Relaxed point defects in Nd3Si2S8Br (C2/c)

Each is one defect in a periodic cell, named by the atoms that it adds and removes. Nearby atoms may have rearranged, and its site needn't be the most stable one. Unless it was free, the lattice is the bulk crystal's, which may come from another functional.

One interstitial S atom (Br6Nd18S49Si12, charge -2), relaxed in r2SCAN:
85
Lattice="-1.4248 0 10.8649 7.8739 -11.586 0.0248 7.8739 11.586 0.0248" pbc="T T T"
Si 2.442 0.323 0.328
Si 10.399 4.037 0.263
Si 10.284 -3.504 0.366
S 0.914 -1.119 0.488
S 8.848 2.619 0.473
S 8.844 -5.028 0.607
S 12.175 -4.31 0.924
S 4.262 -0.595 0.906
S 12.232 3.219 0.915
S 9.679 -1.786 1.378
S 10.078 5.701 1.487
S 2.067 1.934 1.63
S 5.274 -4.534 1.735
S 5.304 3.061 1.709
S 13.123 -0.691 1.759
Nd 2.593 -3.011 1.879
Nd 10.698 -6.734 2.036
Nd 10.628 0.901 2.047
S 7.624 7.658 2.06
Nd 7.53 4.845 2.397
Br 7.499 -7.649 2.728
Nd 7.458 -10.685 2.771
Nd 7.526 -3.021 2.777
Br 7.396 0.052 2.788
Nd 4.294 -6.777 3.376
Nd 4.29 0.87 3.444
Nd 5.389 8.396 3.401
S 9.801 -4.522 3.68
S 1.748 -0.777 3.73
S 9.636 3.164 3.652
S 5.084 5.609 3.751
S 5.027 -1.978 3.896
S 12.881 2.022 3.873
S 2.73 -4.445 4.411
S 2.816 3.317 4.511
S 10.632 -0.483 4.56
S 6.114 -5.093 4.929
S 14.085 -0.926 4.902
S 6.103 2.469 5.006
Si 4.583 -3.644 5.089
Si 12.452 0.376 5.109
Si 4.717 4.03 5.121
Br 7.267 7.759 5.491
Si 9.73 -4.087 5.724
Si 9.593 3.491 5.742
Si 1.701 -0.218 5.768
S 8.168 -2.661 5.931
S 0.277 1.319 5.945
S 8.001 4.808 6.04
S 3.59 0.535 6.344
S 11.387 4.448 6.339
S 11.571 -3.285 6.405
S 9.28 -5.737 6.983
S 9.253 1.833 6.995
S 4.641 4.63 7.145
S 4.403 -3.269 7.155
S 1.351 -1.775 7.166
S 12.47 0.76 7.194
Nd 9.53 6.889 7.237
Nd 10 -0.973 7.443
Nd 2.113 2.98 7.412
Br 6.856 -7.753 8.029
Nd 6.752 -4.708 8.081
Br 6.743 -0.104 8.147
Nd 6.813 2.946 8.106
Nd 6.762 10.809 8.302
Nd 11.472 2.943 8.822
Br 6.819 7.727 8.813
Nd 3.596 -0.972 8.863
Nd 3.597 6.812 8.882
S 8.983 -3.175 9.129
S 9.027 4.551 9.09
S 1.1 0.843 9.156
S 4.328 1.926 9.246
S 12.173 -1.87 9.331
S 4.549 -5.929 9.443
S 2.115 -3.431 9.879
S 9.939 0.571 9.938
S 2.083 4.42 9.948
S 5.439 -2.715 10.237
S 13.309 1.249 10.338
S 5.423 5.018 10.32
Si 3.985 -4.218 10.507
Si 3.929 3.542 10.53
Si 11.797 -0.213 10.568

One interstitial S atom (Br6Nd18S49Si12, charge -1, atomic moments summing to 0.7 μB), relaxed in r2SCAN:
85
Lattice="-1.4248 0 10.8649 7.8739 -11.586 0.0248 7.8739 11.586 0.0248" pbc="T T T"
Si 10.285 -3.51 0.334
Si 2.455 0.278 0.331
Si 10.347 4.063 0.315
S 0.932 -1.173 0.504
S 8.833 2.612 0.52
S 8.822 -5.027 0.552
S 12.155 -4.304 0.948
S 4.295 -0.587 0.921
S 12.212 3.272 0.93
S 9.691 -1.783 1.346
S 9.973 5.742 1.523
S 2.061 1.914 1.591
S 5.278 -4.592 1.711
S 5.271 3.076 1.721
S 13.117 -0.727 1.755
Nd 10.647 -6.755 2.024
Nd 2.695 -2.965 1.966
Nd 10.656 0.902 2.032
S 7.483 7.678 2.295
Nd 7.487 4.755 2.577
Nd 7.456 -10.718 2.705
Br 7.527 -7.65 2.703
Nd 7.516 -3.012 2.698
Br 7.427 0.047 2.82
Nd 4.287 -6.775 3.396
Nd 4.305 0.893 3.438
Nd 12.743 -3.078 3.587
S 9.846 -4.446 3.655
S 1.773 -0.737 3.716
S 9.67 3.133 3.687
S 4.999 5.632 3.75
S 5.011 -1.991 3.826
S 12.895 2.017 3.851
S 2.771 -4.456 4.483
S 10.73 -0.582 4.515
S 2.78 3.289 4.516
S 6.147 -5.089 4.908
S 14.104 -0.954 4.922
S 6.125 2.56 4.953
Si 4.634 -3.628 5.085
Si 12.506 0.382 5.111
Si 4.663 4.058 5.113
Br 7.292 7.72 5.057
Si 9.699 -4.095 5.723
Si 1.724 -0.243 5.774
Si 9.63 3.492 5.769
S 8.168 -2.652 5.943
S 0.275 1.27 6.015
S 8.102 4.879 6.084
S 3.61 0.537 6.349
S 11.565 -3.324 6.409
S 11.475 4.366 6.355
S 9.253 -5.76 6.948
S 9.249 1.826 6.998
S 4.537 -3.154 7.136
S 1.371 -1.869 7.075
S 12.464 0.775 7.191
S 4.617 4.615 7.152
Nd 10.03 -0.977 7.437
Nd 2.111 2.957 7.437
Nd 9.881 6.757 7.424
Nd 6.785 -4.691 8.09
Nd 6.803 2.951 8.098
Br 6.829 -7.729 8.151
Br 6.739 -0.083 8.161
Nd 6.8 10.793 8.192
Br 6.826 7.699 8.468
Nd 3.597 -0.946 8.857
Nd 11.463 2.912 8.871
Nd 3.605 6.797 8.895
S 9.008 -3.164 9.106
S 8.987 4.527 9.127
S 4.326 -5.793 9.249
S 1.119 0.777 9.151
S 12.228 -1.89 9.318
S 4.333 1.952 9.272
S 2.059 -3.342 9.921
S 9.96 0.549 9.937
S 2.08 4.434 9.948
S 5.415 -2.681 10.284
S 13.314 1.233 10.375
S 5.426 5.057 10.377
Si 3.927 -4.151 10.512
Si 3.931 3.577 10.548
Si 11.818 -0.249 10.57
